Relaxed point defects in Si9Se2 (P-4m2)

Each is one defect in a periodic cell, named by the atoms that it adds and removes. Nearby atoms may have rearranged, and its site needn't be the most stable one. Unless it was free, the lattice is the bulk crystal's, which may come from another functional.

One Si vacancy (Se16Si71, charge -2), relaxed in r2SCAN+rVV10:
87
Lattice="7.5873 7.5873 0 -7.5873 7.5873 0 0 0 16.5183" pbc="T T T"
Si 0 0.002 0.034
Si 0 3.818 0.019
Si -3.818 7.589 0.021
Si -0.001 7.587 0.01
Si 3.822 7.588 0.024
Si 0 11.363 0.021
Si -3.793 3.795 0.065
Si 3.795 3.795 0.064
Si 0.004 1.929 1.377
Si -3.858 5.716 1.418
Si 0.004 5.714 1.403
Si 3.865 5.714 1.421
Si -3.856 9.462 1.419
Si 0.003 9.462 1.399
Si 3.863 9.462 1.421
Si 0.004 13.252 1.38
Si -1.934 5.734 2.74
Si 1.941 5.734 2.741
Si -1.93 9.443 2.739
Si 1.937 9.443 2.739
Si -1.826 1.845 2.824
Si 1.836 1.843 2.823
Si -1.827 13.334 2.827
Si 1.837 13.335 2.826
Si -1.885 3.828 4.061
Si 1.891 3.826 4.062
Si -1.885 11.349 4.061
Si 1.892 11.349 4.061
Si -2.009 7.589 4.156
Si 2.021 7.589 4.158
Si -6.266 7.591 4.299
Si 6.277 7.591 4.3
Si -3.79 3.801 5.406
Si 3.797 3.803 5.406
Si 0.004 3.855 5.418
Si -4.085 7.584 5.382
Si 4.096 7.584 5.386
Si 0.002 11.32 5.417
Si 0.005 7.593 5.455
Se 0.001 1.786 6.286
Se 0.002 13.391 6.281
Se -3.86 5.688 6.803
Se 3.875 5.689 6.808
Se -3.858 9.491 6.787
Se 3.878 9.491 6.791
Se 0.012 5.741 6.853
Se 0.012 9.44 6.86
Se -1.895 3.792 9.64
Se -5.709 7.587 9.64
Se 5.699 7.588 9.646
Se -1.897 11.388 9.639
Se 1.888 3.789 9.651
Se -1.91 7.588 9.653
Se 1.898 7.588 9.651
Se 1.887 11.391 9.652
Si -0.001 0.001 11.066
Si -3.792 3.794 11.055
Si -0.006 3.797 11.062
Si 3.795 3.796 11.056
Si -3.812 7.589 11.058
Si -0.003 7.589 11.064
Si 3.801 7.589 11.058
Si -0.008 11.379 11.062
Si -0.002 1.904 12.421
Si -3.803 5.691 12.411
Si -0.001 5.694 12.421
Si 3.797 5.693 12.413
Si -3.803 9.487 12.412
Si 0 9.484 12.422
Si 3.797 9.486 12.413
Si -0.001 13.272 12.42
Si -1.898 1.91 13.8
Si 1.895 1.908 13.8
Si -1.906 5.694 13.79
Si 1.904 5.696 13.794
Si -1.906 9.484 13.791
Si 1.905 9.482 13.795
Si -1.897 13.267 13.799
Si 1.895 13.27 13.8
Si -1.91 3.811 15.18
Si 1.909 3.81 15.18
Si -5.703 7.589 15.16
Si -1.911 7.589 15.167
Si 1.913 7.589 15.173
Si 5.704 7.588 15.157
Si -1.909 11.367 15.18
Si 1.909 11.369 15.181

One Si vacancy (Se16Si71, charge -4), loosely relaxed in r2SCAN+rVV10:
87
Lattice="7.5873 7.5873 0 -7.5873 7.5873 0 0 0 16.5183" pbc="T T T"
Si -3.794 3.793 0.017
Si -0.018 7.593 0.023
Si 3.793 7.59 0.017
Si -0.018 11.378 0.023
Si 0.029 0.106 0.114
Si 0.029 3.689 0.114
Si -3.845 7.717 0.142
Si -3.845 11.253 0.142
Si -3.811 5.71 1.354
Si 0.02 5.675 1.36
Si 3.776 5.673 1.353
Si -0.063 9.485 1.395
Si 3.841 9.486 1.383
Si 0.019 13.295 1.36
Si 0.482 1.898 1.658
Si -4.359 9.485 1.743
Si -1.734 1.899 2.624
Si -2.08 9.485 2.628
Si -1.896 5.693 2.711
Si 5.69 5.691 2.711
Si 1.898 9.485 2.704
Si 1.903 5.626 2.764
Si -5.685 5.758 2.763
Si 1.932 3.463 3.721
Si -5.655 7.921 3.721
Si -1.842 3.767 4.04
Si -1.928 7.617 4.045
Si 5.746 7.618 4.04
Si -1.928 11.354 4.045
Si 1.908 7.581 4.071
Si 1.908 11.39 4.07
Si 0.166 3.759 5.246
Si -7.422 7.625 5.246
Si 3.67 3.77 5.271
Si -3.918 7.615 5.272
Si -3.752 3.789 5.391
Si -0.015 7.593 5.39
Si 3.836 7.595 5.391
Si -0.014 11.379 5.39
Se 0.05 1.899 6.702
Se -3.752 5.698 6.735
Se 0.066 5.679 6.719
Se 3.835 5.687 6.735
Se -3.787 9.486 6.724
Se 0.067 13.293 6.72
Se 0.011 9.486 6.804
Se 3.827 9.486 6.806
Se -1.905 3.798 9.686
Se 1.888 3.796 9.699
Se -5.7 7.585 9.698
Se -1.914 7.591 9.689
Se 1.883 7.585 9.705
Se 5.682 7.587 9.687
Se -1.913 11.38 9.688
Se 1.884 11.384 9.705
Si -3.795 3.796 11.108
Si -0.013 3.798 11.111
Si 3.785 3.795 11.113
Si -3.803 7.585 11.113
Si -0.021 7.585 11.109
Si 3.792 7.584 11.108
Si 7.575 7.582 11.111
Si -0.021 11.383 11.109
Si -0.005 1.896 12.455
Si -3.796 5.687 12.466
Si -0.024 5.695 12.467
Si 3.791 5.694 12.466
Si -3.81 9.484 12.462
Si -0.024 9.484 12.456
Si 3.792 9.484 12.454
Si -0.023 13.273 12.467
Si -1.898 1.897 13.834
Si 1.886 1.897 13.844
Si -5.702 5.703 13.828
Si 1.885 5.681 13.829
Si -1.916 9.485 13.843
Si 1.886 9.485 13.812
Si -1.91 5.694 13.866
Si 5.677 5.688 13.866
Si -1.858 3.781 15.223
Si 1.895 3.797 15.218
Si -5.693 7.586 15.218
Si -1.964 7.604 15.237
Si 1.885 7.591 15.179
Si 5.729 7.601 15.223
Si -1.964 11.366 15.237
Si 1.885 11.379 15.178

One Si vacancy (Se16Si71, charge -3, atomic moments summing to 0.5 μB), loosely relaxed in r2SCAN+rVV10:
87
Lattice="7.5873 7.5873 0 -7.5873 7.5873 0 0 0 16.5183" pbc="T T T"
Si -3.786 3.791 0.02
Si -0.018 7.596 0.023
Si 3.802 7.592 0.02
Si -0.018 11.374 0.023
Si 0.043 0.075 0.088
Si 0.042 3.721 0.088
Si -3.86 7.686 0.12
Si -3.86 11.284 0.12
Si -3.812 5.701 1.362
Si 0.021 5.685 1.365
Si 3.775 5.682 1.362
Si -0.075 9.485 1.395
Si 3.866 9.485 1.386
Si 0.021 13.285 1.365
Si 0.495 1.898 1.589
Si -4.36 9.485 1.688
Si -1.703 1.898 2.654
Si -1.895 5.694 2.717
Si -2.093 9.485 2.664
Si 1.901 9.485 2.705
Si -1.895 13.277 2.717
Si 1.901 5.643 2.77
Si -5.686 5.74 2.77
Si 1.936 3.488 3.74
Si -5.652 7.895 3.74
Si -1.837 3.772 4.054
Si -1.93 7.611 4.063
Si 1.911 7.592 4.085
Si 5.751 7.612 4.054
Si -1.93 11.359 4.063
Si 1.911 11.379 4.085
Si 0.16 3.772 5.272
Si 3.676 3.787 5.302
Si -7.427 7.611 5.273
Si -3.911 7.597 5.302
Si -3.75 3.795 5.408
Si -0.012 7.584 5.406
Si 3.837 7.589 5.407
Si -0.012 11.386 5.406
Se 0.029 1.898 6.704
Se -3.817 9.485 6.728
Se -3.773 5.693 6.776
Se 0.045 5.673 6.754
Se 3.814 5.691 6.776
Se -0.011 9.485 6.809
Se 3.816 9.485 6.814
Se 0.045 13.297 6.755
Se -1.902 3.801 9.684
Se 1.888 3.802 9.684
Se -5.7 7.581 9.685
Se -1.911 7.585 9.685
Se 1.886 7.582 9.689
Se 5.685 7.582 9.684
Se -1.911 11.386 9.686
Se 1.886 11.387 9.689
Si -0.007 3.8 11.102
Si 3.783 3.797 11.102
Si -3.804 7.585 11.101
Si -0.014 7.589 11.1
Si 3.79 7.589 11.097
Si 7.581 7.582 11.102
Si -0.014 11.381 11.1
Si 3.79 11.381 11.097
Si -0.006 1.898 12.445
Si -3.806 9.485 12.448
Si 3.799 9.485 12.449
Si -3.792 5.685 12.454
Si -0.025 5.699 12.459
Si 3.796 5.697 12.454
Si -0.023 9.485 12.453
Si -0.024 13.27 12.459
Si -1.892 1.898 13.83
Si 1.888 1.898 13.825
Si 1.888 5.697 13.811
Si -1.919 9.485 13.836
Si 1.89 9.485 13.806
Si 1.888 13.273 13.811
Si -1.91 5.699 13.86
Si 5.678 5.683 13.86
Si -1.86 3.784 15.216
Si 1.895 3.808 15.185
Si -5.692 7.575 15.185
Si -1.959 7.608 15.234
Si 1.89 7.597 15.181
Si 5.728 7.599 15.216
Si -1.959 11.362 15.233
Si 1.89 11.373 15.18

One Se vacancy (Se15Si72, charge -2), relaxed in r2SCAN+rVV10:
87
Lattice="7.5873 7.5873 0 -7.5873 7.5873 0 0 0 16.5183" pbc="T T T"
Si -3.781 3.789 0.009
Si -0.002 3.797 0.007
Si 3.78 3.788 0.009
Si -3.808 7.593 0.009
Si 3.807 7.593 0.01
Si 7.586 7.585 0.007
Si 0.005 9.484 1.347
Si 0.001 1.897 1.379
Si -3.797 5.691 1.366
Si -0.005 5.706 1.362
Si 3.791 5.69 1.366
Si -3.839 9.484 1.398
Si 3.848 9.484 1.397
Si -0.005 13.262 1.361
Si -5.696 5.703 2.737
Si -1.902 5.678 2.737
Si 1.892 5.678 2.737
Si 5.686 5.703 2.738
Si -1.902 9.484 2.705
Si 1.915 9.484 2.705
Si -1.852 1.898 2.812
Si 1.857 1.897 2.809
Si -1.911 7.6 4.078
Si 1.908 7.6 4.077
Si -1.913 11.369 4.078
Si 1.908 11.369 4.077
Si -1.756 3.829 4.162
Si 1.753 3.827 4.163
Si -5.834 7.554 4.162
Si 5.831 7.553 4.162
Si -3.74 3.8 5.386
Si 3.738 3.807 5.389
Si -3.849 7.574 5.388
Si 0 7.629 5.42
Si 3.847 7.581 5.386
Si -0.001 11.342 5.419
Si -0.003 0.044 5.767
Si -0.003 3.747 5.768
Se -3.757 5.687 6.809
Se 3.829 5.694 6.809
Se -3.97 9.484 6.785
Se -0.016 9.486 6.809
Se 3.959 9.484 6.794
Se 0.038 5.883 6.867
Se 0.039 13.084 6.871
Se -1.889 3.799 9.635
Se 1.887 3.795 9.63
Se -5.701 7.581 9.631
Se -1.908 7.591 9.644
Se 1.904 7.585 9.642
Se 5.697 7.592 9.635
Se -1.909 11.388 9.643
Se 1.904 11.379 9.644
Si -3.785 3.792 11.049
Si 0.001 3.796 11.05
Si 3.782 3.792 11.047
Si -3.805 7.589 11.046
Si 0 7.587 11.042
Si 3.8 7.589 11.049
Si -0.002 11.381 11.042
Si -0.001 15.171 11.049
Si -0.002 1.896 12.396
Si -3.796 5.691 12.399
Si -0.002 5.696 12.404
Si 3.793 5.69 12.4
Si -3.804 9.484 12.397
Si -0.004 9.484 12.394
Si 3.797 9.484 12.4
Si 0 13.272 12.403
Si -1.895 1.896 13.774
Si 1.89 1.899 13.774
Si -5.688 5.688 13.78
Si -1.901 5.695 13.778
Si 1.899 5.696 13.778
Si -1.903 9.484 13.767
Si 1.897 9.484 13.769
Si -1.899 13.273 13.778
Si -1.896 3.794 15.144
Si 1.893 3.796 15.145
Si -5.695 7.589 15.145
Si -1.91 7.595 15.147
Si 1.907 7.595 15.149
Si 5.692 7.586 15.144
Si -1.909 11.373 15.148
Si 1.907 11.373 15.148
Si -0.001 7.589 16.502
Si -0.001 11.379 16.503

One Se vacancy (Se15Si72, charge -1, atomic moments summing to 0.4 μB), relaxed in r2SCAN+rVV10:
87
Lattice="7.5873 7.5873 0 -7.5873 7.5873 0 0 0 16.5183" pbc="T T T"
Si -3.785 3.789 0.004
Si -0.001 3.798 0.006
Si 3.784 3.789 0.005
Si -3.803 7.592 0.005
Si 3.802 7.592 0.004
Si -0.001 15.17 0.005
Si 0.004 1.897 1.373
Si -3.795 5.69 1.365
Si -0.003 5.704 1.367
Si 3.792 5.691 1.365
Si -3.821 9.484 1.387
Si 0.003 9.485 1.356
Si 3.829 9.484 1.386
Si -0.003 13.265 1.367
Si -1.901 5.691 2.741
Si 1.895 5.693 2.738
Si 5.687 5.69 2.74
Si -1.899 9.485 2.72
Si 1.908 9.484 2.719
Si 1.895 13.276 2.738
Si -1.866 1.897 2.783
Si 1.874 1.897 2.784
Si -1.828 3.817 4.139
Si 1.828 3.818 4.137
Si -5.759 7.563 4.137
Si -1.9 7.6 4.097
Si 1.901 7.6 4.096
Si 5.759 7.564 4.139
Si -1.9 11.369 4.098
Si 1.901 11.369 4.096
Si -3.767 3.804 5.424
Si 3.767 3.804 5.424
Si -3.82 7.577 5.424
Si 0.001 7.61 5.448
Si 3.82 7.577 5.424
Si 0.001 11.358 5.448
Si 0 0.007 5.606
Si 0 3.788 5.606
Se -3.766 5.691 6.84
Se 3.822 5.69 6.84
Se -3.966 9.484 6.814
Se -0.008 9.484 6.842
Se 3.949 9.484 6.817
Se 0.027 5.789 6.869
Se 0.027 13.18 6.868
Se -1.891 3.8 9.638
Se 1.887 3.799 9.637
Se -5.7 7.581 9.636
Se -1.906 7.593 9.645
Se 1.9 7.59 9.644
Se 5.697 7.589 9.638
Se -1.905 11.382 9.644
Se 1.9 11.376 9.645
Si -3.789 3.793 11.047
Si 3.785 3.792 11.046
Si -3.803 7.589 11.046
Si -0.002 7.588 11.046
Si 3.799 7.589 11.047
Si -0.002 11.38 11.046
Si -0.001 3.796 11.052
Si -0.001 15.172 11.052
Si -0.001 1.897 12.399
Si -3.795 5.691 12.398
Si -0.002 5.695 12.404
Si 3.792 5.69 12.398
Si -3.802 9.484 12.398
Si -0.003 9.484 12.398
Si 3.797 9.484 12.399
Si -0.002 13.274 12.404
Si -1.896 1.897 13.775
Si 1.892 1.897 13.775
Si -1.901 5.694 13.778
Si 1.898 5.696 13.777
Si 5.687 5.686 13.778
Si -1.902 9.484 13.769
Si 1.898 9.485 13.77
Si 1.898 13.274 13.777
Si -1.894 3.795 15.144
Si 1.893 3.796 15.144
Si -5.694 7.586 15.144
Si -1.906 7.594 15.147
Si 1.903 7.594 15.147
Si 5.693 7.586 15.144
Si -1.906 11.374 15.147
Si 1.903 11.376 15.147
Si -0.001 7.59 16.508
Si -0.002 11.379 16.507

One interstitial Si atom (Se16Si73, charge +2), relaxed in r2SCAN+rVV10:
89
Lattice="7.5873 7.5873 0 -7.5873 7.5873 0 0 0 16.5183" pbc="T T T"
Si 3.782 3.79 0.005
Si -3.806 7.589 0.005
Si 3.787 7.591 0.001
Si 3.787 11.375 0.001
Si 0.013 5.688 1.348
Si 0.013 13.277 1.348
Si 0.008 1.895 1.368
Si -3.782 5.687 1.366
Si 3.805 5.692 1.367
Si -3.793 9.483 1.371
Si 0.009 9.483 1.359
Si 3.8 9.483 1.373
Si -1.879 1.894 2.743
Si -1.87 5.676 2.726
Si 1.904 5.701 2.732
Si -5.686 9.483 2.741
Si -1.888 9.483 2.727
Si 1.903 9.483 2.737
Si -1.87 13.288 2.726
Si 1.904 13.264 2.732
Si -1.88 3.787 4.112
Si 1.912 3.797 4.097
Si -5.675 7.581 4.096
Si -1.841 7.578 4.077
Si 1.919 7.592 4.107
Si 5.708 7.589 4.112
Si -1.842 11.386 4.078
Si 1.919 11.373 4.106
Si 3.84 3.898 5.385
Si -3.747 7.476 5.382
Si -3.775 3.779 5.461
Si 0.028 3.887 5.455
Si 0.035 7.605 5.463
Si 3.813 7.599 5.462
Si 0.034 11.361 5.463
Si 0.029 15.077 5.455
Se -3.52 9.479 6.715
Se -0.053 1.894 6.884
Se -3.744 5.676 6.863
Se 0.039 5.723 6.885
Se 3.844 5.7 6.863
Se 0.076 9.483 6.874
Se 3.865 9.483 6.871
Se 0.038 13.242 6.886
Si -5.516 9.491 8.366
Se -1.952 3.807 9.644
Se -1.92 7.576 9.634
Se 5.635 7.577 9.642
Se 1.865 7.674 9.641
Se 1.863 11.305 9.641
Se -1.921 11.395 9.632
Se 1.826 4.221 9.732
Se -5.76 7.173 9.72
Si -0.12 3.828 11.093
Si 3.823 3.836 11.075
Si -3.766 7.545 11.073
Si -0.02 7.598 11.053
Si 3.744 7.601 11.059
Si 7.468 7.552 11.09
Si -0.022 11.368 11.054
Si 3.743 11.367 11.059
Si -0.018 1.895 12.385
Si -3.815 5.665 12.425
Si -0.042 5.715 12.429
Si 3.772 5.715 12.426
Si -3.848 9.483 12.361
Si -0.034 9.483 12.409
Si 3.768 9.484 12.414
Si -0.042 13.252 12.428
Si 1.874 1.896 13.768
Si -1.926 5.694 13.807
Si 1.87 5.688 13.781
Si 5.662 5.688 13.806
Si -1.941 9.484 13.756
Si 1.871 9.483 13.779
Si 5.672 9.484 13.772
Si 1.87 13.28 13.781
Si 1.89 3.79 15.141
Si -5.698 7.589 15.141
Si -1.922 7.601 15.148
Si 1.887 7.588 15.146
Si -1.922 11.368 15.147
Si 1.887 11.379 15.145
Si -1.901 3.787 15.153
Si 5.686 7.594 15.153
Si 0.001 0.005 16.515
Si 0.001 3.785 16.515
Si -0.011 7.592 16.508
Si -0.011 11.375 16.507

One interstitial Si atom (Se16Si73, charge -2), loosely relaxed in r2SCAN+rVV10:
89
Lattice="7.5873 7.5873 0 -7.5873 7.5873 0 0 0 16.5183" pbc="T T T"
Si -0.032 3.799 0.016
Si -0.013 7.603 0.031
Si 7.578 7.591 0.028
Si -0.016 11.42 0.047
Si 3.766 11.4 -0.001
Si -3.816 9.516 1.331
Si -0.035 1.911 1.372
Si -3.851 5.714 1.37
Si -0.026 5.702 1.378
Si 3.841 5.717 1.365
Si -0.036 9.503 1.385
Si 3.77 9.5 1.356
Si 0.007 13.303 1.427
Si 1.882 1.97 2.696
Si -1.958 5.711 2.711
Si 1.925 5.727 2.674
Si -1.956 9.485 2.728
Si 1.876 9.507 2.728
Si 5.653 9.481 2.737
Si -5.705 5.731 2.828
Si 5.714 5.719 2.803
Si -1.916 3.816 4.052
Si 1.953 3.87 4.057
Si -1.985 7.585 4.097
Si 1.887 7.587 4.06
Si -5.744 7.718 4.106
Si -1.861 11.36 4.115
Si 1.965 11.363 4.148
Si 5.689 7.629 4.175
Si 0.012 3.962 5.323
Si -0.042 7.491 5.355
Si 0.004 0.322 5.545
Si -3.73 3.741 5.513
Si 3.825 3.85 5.461
Si 3.75 7.598 5.465
Si -3.883 7.716 5.48
Si 0.05 11.107 5.461
Se -0.025 2.265 6.804
Se -0.18 5.717 6.796
Se -4.35 5.786 6.759
Se 0.026 9.233 6.805
Se 3.713 5.722 6.854
Se 3.809 9.443 6.882
Se -3.79 9.59 6.879
Se -0.368 12.34 7.286
Si 0.697 14.367 7.471
Se 6.546 7.478 9.01
Se -1.955 3.694 9.7
Se 1.864 3.813 9.72
Se -1.848 7.56 9.73
Se 1.808 7.614 9.681
Se 1.885 11.433 9.711
Se -5.347 7.674 9.757
Se -2.01 11.381 9.788
Si -7.36 7.591 10.918
Si 3.85 7.59 10.916
Si -0.043 3.805 11.089
Si 0.029 7.594 11.102
Si -0.032 11.383 11.101
Si 3.716 3.818 11.203
Si -3.606 7.591 11.231
Si 3.769 11.339 11.153
Si -0.011 1.865 12.355
Si -0.008 5.699 12.448
Si 3.725 5.799 12.414
Si 3.734 9.383 12.414
Si 0.008 13.329 12.363
Si -3.772 5.661 12.489
Si -3.78 9.502 12.53
Si -0.004 9.488 12.452
Si 5.673 5.742 13.734
Si 5.669 9.474 13.745
Si 1.851 1.889 13.802
Si -1.885 5.695 13.836
Si 1.883 5.69 13.823
Si 1.888 9.496 13.823
Si 1.868 13.283 13.789
Si -1.875 9.527 13.852
Si -1.907 3.78 15.148
Si 5.697 7.605 15.144
Si -1.875 11.454 15.148
Si 1.87 3.793 15.175
Si -5.723 7.586 15.156
Si -1.905 7.604 15.184
Si 1.873 7.592 15.179
Si 1.861 11.397 15.172
Si 3.805 3.827 16.5
Si -3.828 7.605 16.516
Si 3.8 7.605 16.512

One interstitial Si atom (Se16Si73, charge +1, atomic moments summing to 0.4 μB), relaxed in r2SCAN+rVV10:
89
Lattice="7.5873 7.5873 0 -7.5873 7.5873 0 0 0 16.5183" pbc="T T T"
Si 0.003 0.006 0.007
Si 0.003 3.785 0.006
Si 3.777 3.784 0.002
Si -3.811 7.595 0.003
Si 0.004 1.895 1.383
Si -3.782 5.685 1.352
Si 0.011 5.692 1.355
Si 3.806 5.693 1.352
Si -3.814 9.483 1.38
Si 0 9.483 1.366
Si 3.809 9.483 1.38
Si 0.01 13.273 1.355
Si -5.675 5.676 2.728
Si -1.881 5.676 2.726
Si 1.913 5.702 2.729
Si -1.906 9.482 2.728
Si 1.903 9.483 2.731
Si -1.881 13.289 2.727
Si -1.88 1.895 2.769
Si 1.887 1.895 2.773
Si -1.856 3.803 4.129
Si 1.878 3.816 4.114
Si -5.709 7.561 4.113
Si -1.848 7.579 4.079
Si 1.908 7.594 4.101
Si 5.731 7.574 4.128
Si -1.849 11.385 4.08
Si 1.907 11.371 4.1
Si -3.776 3.775 5.441
Si 3.821 3.895 5.38
Si -3.765 7.479 5.378
Si 3.812 7.601 5.442
Si 0.023 3.947 5.521
Si 0.026 7.621 5.466
Si 0.026 11.344 5.466
Si 0.024 15.016 5.519
Se -3.561 9.478 6.75
Se -3.787 5.67 6.846
Se 3.8 5.706 6.848
Se 0.061 9.483 6.845
Se 0.053 1.891 6.866
Se -0.003 5.794 6.885
Se 3.902 9.482 6.855
Se -0.004 13.171 6.885
Si -5.519 9.489 8.399
Se -1.947 3.803 9.638
Se -1.914 7.573 9.637
Se 5.639 7.58 9.637
Se 1.878 7.698 9.639
Se 1.877 11.285 9.64
Se -1.916 11.397 9.636
Se 1.84 4.28 9.72
Se -5.744 7.118 9.705
Si -0.008 7.598 11.05
Si -0.011 11.368 11.05
Si -0.102 3.836 11.074
Si 3.814 3.844 11.065
Si -3.772 7.537 11.063
Si 7.486 7.544 11.069
Si 3.752 7.601 11.062
Si 3.753 11.366 11.061
Si -3.851 9.483 12.343
Si -0.003 1.895 12.356
Si -3.805 5.665 12.429
Si -0.035 5.714 12.426
Si 3.782 5.715 12.43
Si -0.029 9.483 12.403
Si 3.779 9.483 12.415
Si -0.033 13.254 12.424
Si -1.941 9.484 13.744
Si -1.896 1.897 13.76
Si 1.874 1.896 13.757
Si -1.916 5.694 13.809
Si 1.876 5.69 13.782
Si 5.673 5.689 13.808
Si 1.875 9.484 13.774
Si 1.877 13.278 13.781
Si -1.891 3.782 15.15
Si 1.887 3.787 15.137
Si -5.701 7.593 15.137
Si -1.923 7.606 15.146
Si 1.888 7.592 15.146
Si -1.923 11.364 15.145
Si 1.888 11.375 15.146
Si 5.697 7.599 15.151
Si -0.012 7.594 16.51
Si 3.794 7.597 16.514
Si -0.012 11.373 16.51
Si 3.794 11.369 16.513

One interstitial Si atom (Se16Si73, charge -1, atomic moments summing to 0.5 μB), loosely relaxed in r2SCAN+rVV10:
89
Lattice="7.5873 7.5873 0 -7.5873 7.5873 0 0 0 16.5183" pbc="T T T"
Si -0.024 3.804 0.007
Si -0.014 7.604 0.022
Si 7.567 7.602 0.031
Si -0.01 11.415 0.036
Si 3.777 11.392 0.005
Si -3.817 9.512 1.327
Si -0.043 1.924 1.38
Si -3.846 5.71 1.368
Si -0.016 5.704 1.372
Si 3.844 5.716 1.369
Si -0.037 9.502 1.38
Si 3.776 9.492 1.364
Si 0.002 13.304 1.412
Si 1.882 1.972 2.694
Si -1.948 5.708 2.703
Si 1.928 5.726 2.68
Si -1.957 9.483 2.723
Si 1.874 9.501 2.724
Si -5.711 5.739 2.812
Si 5.65 9.488 2.766
Si -1.866 13.301 2.805
Si -1.934 3.837 4.082
Si 1.926 3.866 4.063
Si -1.954 7.578 4.085
Si 1.898 7.587 4.065
Si -5.724 7.717 4.1
Si -1.889 11.356 4.113
Si 1.915 11.373 4.127
Si 5.713 7.619 4.193
Si -0.003 3.958 5.351
Si -0.026 7.482 5.365
Si 3.796 3.852 5.46
Si 3.762 7.612 5.468
Si -3.848 7.706 5.458
Si 0.017 11.091 5.451
Si 3.789 11.355 5.496
Si 0.036 0.315 5.553
Se 0.008 2.245 6.822
Se -0.182 5.717 6.816
Se -4.298 5.804 6.811
Se 0.044 9.229 6.806
Se 3.689 5.733 6.865
Se 3.813 9.479 6.894
Se -3.764 9.57 6.872
Se -0.416 12.308 7.289
Si 0.622 14.314 7.505
Se 6.466 7.453 9.083
Se -1.942 3.69 9.693
Se 1.872 3.869 9.709
Se -1.841 7.542 9.712
Se 1.819 7.659 9.661
Se 1.886 11.465 9.71
Se -5.376 7.747 9.75
Se -2.01 11.348 9.79
Si -7.372 7.582 10.941
Si 3.827 7.583 10.92
Si -0.031 3.799 11.082
Si 0.031 7.587 11.091
Si 3.778 11.349 11.135
Si -0.032 11.375 11.099
Si 3.714 3.801 11.195
Si -3.61 7.587 11.203
Si -0.002 1.866 12.363
Si -0.007 5.693 12.439
Si 3.747 5.775 12.407
Si 3.754 9.399 12.399
Si 0 9.476 12.444
Si 0.022 13.313 12.374
Si -3.776 5.664 12.476
Si -3.78 9.49 12.521
Si 5.684 5.749 13.736
Si 5.676 9.485 13.745
Si 1.861 1.886 13.805
Si -1.886 5.706 13.825
Si 1.888 5.692 13.809
Si -1.872 9.531 13.844
Si 1.897 9.485 13.809
Si 1.879 13.278 13.8
Si -1.904 3.792 15.145
Si 5.694 7.614 15.142
Si -1.874 11.456 15.144
Si 1.883 3.798 15.168
Si -5.727 7.587 15.164
Si -1.907 7.61 15.178
Si 1.877 7.589 15.172
Si 1.877 11.384 15.17
Si 3.812 3.829 16.501
Si -3.827 7.601 16.515
Si 3.799 7.602 16.512

One interstitial Si atom (Se16Si73, charge -3, atomic moments summing to 0.3 μB), loosely relaxed in r2SCAN+rVV10:
89
Lattice="7.5873 7.5873 0 -7.5873 7.5873 0 0 0 16.5183" pbc="T T T"
Si -0.029 3.796 0.026
Si -3.832 7.608 0
Si -0.022 7.605 0.032
Si 7.565 7.597 0.036
Si -0.018 11.429 0.054
Si -3.814 9.514 1.336
Si 3.775 9.505 1.348
Si -0.026 1.912 1.385
Si -3.856 5.715 1.366
Si -0.025 5.704 1.371
Si 3.839 5.718 1.366
Si -0.035 9.507 1.378
Si -0.001 13.309 1.429
Si 1.892 1.948 2.715
Si -1.956 5.72 2.696
Si 1.922 5.723 2.672
Si -1.947 9.493 2.725
Si 1.879 9.504 2.711
Si 5.653 9.491 2.735
Si -5.715 5.739 2.821
Si 5.707 5.723 2.806
Si -1.918 3.835 4.046
Si 1.899 7.59 4.048
Si 1.961 3.863 4.051
Si -1.981 7.589 4.077
Si -5.732 7.7 4.135
Si -1.872 11.363 4.116
Si 1.944 11.365 4.116
Si 5.684 7.64 4.158
Si 0.019 3.966 5.311
Si -0.036 7.492 5.332
Si -3.756 3.756 5.478
Si 3.819 3.847 5.473
Si 3.758 7.614 5.462
Si -3.848 7.666 5.494
Si 0.047 11.113 5.455
Si -0.011 0.317 5.552
Se -0.035 2.275 6.796
Se -4.067 5.691 6.764
Se -0.114 5.724 6.783
Se 3.758 5.743 6.827
Se 0.031 9.231 6.786
Se 3.785 9.473 6.847
Se -3.787 9.568 6.842
Se -0.328 12.335 7.292
Si 0.666 14.404 7.498
Se 6.503 7.489 8.991
Se -1.959 3.7 9.715
Se 1.862 3.781 9.726
Se -5.351 7.613 9.726
Se 1.792 7.599 9.69
Se 1.875 11.402 9.721
Se -1.864 7.569 9.752
Se -2.015 11.388 9.786
Si -7.373 7.594 10.893
Si 3.828 7.599 10.931
Si -0.045 3.805 11.099
Si 0.016 7.596 11.116
Si -0.044 11.387 11.11
Si 3.715 3.826 11.212
Si -3.631 7.597 11.244
Si 3.76 11.343 11.168
Si -0.012 1.857 12.35
Si 3.717 5.808 12.425
Si 3.722 9.387 12.428
Si 0.001 13.343 12.357
Si -3.779 5.667 12.501
Si -0.015 5.7 12.459
Si -3.789 9.51 12.537
Si -0.011 9.492 12.461
Si 5.67 5.738 13.736
Si 5.666 9.47 13.744
Si 1.842 1.89 13.807
Si -1.892 5.687 13.845
Si 1.878 5.691 13.833
Si 1.879 9.502 13.836
Si 1.855 13.292 13.791
Si -1.883 9.529 13.856
Si 5.692 7.604 15.142
Si -1.906 3.772 15.156
Si 1.867 3.79 15.179
Si -5.732 7.591 15.164
Si -1.912 7.601 15.182
Si 1.868 7.594 15.185
Si 1.853 11.409 15.173
Si -1.879 11.452 15.155
Si 3.798 3.827 16.507
Si 3.799 7.605 16.515
Si 3.759 11.404 16.516
